Relaxed structures: Cu2MgCl4

The Cu and Mg atoms of Cu2MgCl4 were arranged in different patterns on the sites that they share. All patterns used one cell of 14 atoms with 6 of these sites, and the atoms and the lattice relaxed.

Cu2MgCl4 (Fmm2), relaxed in PBEsol (VASP):
{"group": "Fmm2", "cell": {"a": 7.547, "b": 7.554, "c": 10.539}, "sites": [["Cl", "8c", 0, 0.2431, 0.3737], ["Cl", "8d", 0.243, 0, 0.6264], ["Cu", "8b", 0.25, 0.25, 0.2499], ["Mg", "4a", 0, 0, 0]]}

Cu2MgCl4 (Fmm2), relaxed in BEEF-vdW (VASP):
{"group": "Fmm2", "cell": {"a": 7.841, "b": 7.853, "c": 10.93}, "sites": [["Cl", "8c", 0, 0.2468, 0.8747], ["Cl", "8d", 0.2471, 0, 0.1255], ["Cu", "8b", 0.25, 0.25, 0.2497], ["Mg", "4a", 0, 0, 0.0001]]}

Cu2MgCl4 (C2), relaxed in PBEsol (VASP):
{"group": "C2", "cell": {"a": 7.492, "b": 10.711, "c": 5.299, "beta": 134.97}, "sites": [["Cl", "4c", 0.2432, 0.6216, 0.4965], ["Cl", "4c", 0.2468, 0.8783, 0.9899], ["Cu", "2a", 0, 0.0001, 0], ["Cu", "2b", 0, 0.7501, 0.5], ["Mg", "2b", 0, 0.2501, 0.5]]}

Cu2MgCl4 (C2), relaxed in BEEF-vdW (VASP):
{"group": "C2", "cell": {"a": 7.778, "b": 11.08, "c": 5.501, "beta": 134.97}, "sites": [["Cl", "4c", 0.2476, 0.1258, 0.9977], ["Cl", "4c", 0.2499, 0.8744, 0.4978], ["Cu", "2a", 0, 0.9997, 0], ["Cu", "2b", 0, 0.7498, 0.5], ["Mg", "2b", 0, 0.2501, 0.5]]}

Cu2MgCl4 (Ama2), relaxed in PBEsol (VASP):
{"group": "Ama2", "cell": {"a": 7.675, "b": 7.496, "c": 10.531}, "sites": [["Cl", "4b", 0.25, 0.0131, 0.8758], ["Cl", "4b", 0.25, 0.014, 0.3763], ["Cl", "8c", 0.0001, 0.2607, 0.1307], ["Cu", "4a", 0, 0, 0.4873], ["Cu", "4b", 0.25, 0.2875, 0.74], ["Mg", "4a", 0, 0, 0.0091]]}

Cu2MgCl4 (Ama2), relaxed in BEEF-vdW (VASP) (doubtful: this method may have relaxed the cell to another structure than the given one):
{"group": "Ama2", "cell": {"a": 7.897, "b": 7.777, "c": 11.202}, "sites": [["Cl", "4b", 0.25, 0.0043, 0.8847], ["Cl", "4b", 0.25, 0.0059, 0.3831], ["Cl", "8c", 0.0028, 0.2504, 0.6271], ["Cu", "4a", 0, 0, 0.4909], ["Cu", "4b", 0.25, 0.3139, 0.7318], ["Mg", "4a", 0, 0, 0.0054]]}

Cu2MgCl4 (Aem2), relaxed in PBEsol (VASP):
{"group": "Aem2", "cell": {"a": 7.411, "b": 7.695, "c": 10.612}, "sites": [["Cl", "4c", 0.0045, 0.25, 0.6276], ["Cl", "4c", 0.4931, 0.25, 0.1199], ["Cl", "8d", 0.256, 0.0021, 0.3682], ["Cu", "4b", 0.5, 0, 0.0102], ["Cu", "4c", 0.2807, 0.25, 0.7595], ["Mg", "4a", 0, 0, 0.4964]]}

Cu2MgCl4 (Aem2), relaxed in BEEF-vdW (VASP) (doubtful: this method may have relaxed the cell to another structure than the given one):
{"group": "Aem2", "cell": {"a": 7.815, "b": 7.923, "c": 11.126}, "sites": [["Cl", "4c", 0.0007, 0.25, 0.1084], ["Cl", "4c", 0.4966, 0.25, 0.1199], ["Cl", "8d", 0.2516, 0.0026, 0.3702], ["Cu", "4b", 0.5, 0, 0.0122], ["Cu", "4c", 0.3222, 0.25, 0.7796], ["Mg", "4a", 0, 0, 0.4895]]}
